Tetragonal Mg2CuScS4 from first principles

Mg2CuScS4 was derived from Mg2CuInS4 (I-42m; itself a constructed crystal) by replacing In by Sc.

Method
VASP relaxed the cell in r2SCAN, with PBE PAW potentials (Mg, S, Sc_sv, Cu), a 500 eV cutoff, Gaussian smearing of 0.02 eV. A copy was also relaxed with the hybrid HSE06 (VASP) and PBEsol (GPAW).

Computing times, on virtual CPUs of a shared Intel Xeon server
Method | k-points | One run
r2SCAN (VASP) | 6×6×6 | not given
r2SCAN (GPAW) | 6×6×6 | 12 min on 4 CPUs
PBEsol (GPAW) | 6×6×6 | 4.1 min on 2 CPUs
SCAN (GPAW) | 6×6×6 | 7.4 min on 6 CPUs
r2SCAN-L (VASP) | 6×6×6 | not given
PBE0 (VASP) | 3×3×3 | not given
HSE06 (VASP) | 3×3×3 | not given
One run is the wall time to compute the 8-atom cell from scratch, at fixed geometry with those k-points, plus any analysis of its bands, orbitals and charges, which differs between methods. Semilocal runs correct the energies, forces and stresses of PBE0 (VASP) and HSE06 (VASP) for a coarse k-mesh, and a single run's time leaves them out.

The formation energy's elemental references include the S8 molecule. The HSE06 k-mesh is coarse, which can put its gap about 0.05 eV off.

Structure
The crystal is tetragonal (I-42m). Its primitive cell in fractional coordinates:
a, b, c = 6.888, 6.888, 6.888 Å; α, β, γ = 132.49°, 132.49°, 69.45°
Mg 0.25 0.75 0.5
Mg 0.75 0.25 0.5
S 0.8808 0.3629 0
S 0.6371 0.6371 0.518
S 0.3629 0.8808 0
S 0.1192 0.1192 0.482
Cu 0 0 0
Sc 0.5 0.5 0

Mg has 4 S at 2.44 Å; Sc has 4 S at 2.46 Å; Cu has 4 S at 2.34 Å.

Properties
Band gap (eV): r2SCAN gives 2.20, HSE06 gives 3.23, PBEsol gives 1.96
Formation energy (eV/atom): r2SCAN gives −1.484, HSE06 gives −1.430, PBEsol gives −1.283
Volume per atom (Å³): r2SCAN gives 21.79, HSE06 gives 22.01, PBEsol gives 21.48
Bulk modulus (GPa): r2SCAN gives 66, PBEsol gives 67
Harmonic-mean electron mass (m_e): r2SCAN gives 1.000, HSE06 gives 0.888
Harmonic-mean hole mass (m_e): r2SCAN gives 2.05, HSE06 gives 1.63, PBEsol gives 1.77

In r2SCAN the gap is indirect; the valence edge is mainly Cu d and S p; the conduction edge is mainly Sc d.

Stability
At 0 K, PBEsol finds no imaginary vibration at the zone centre.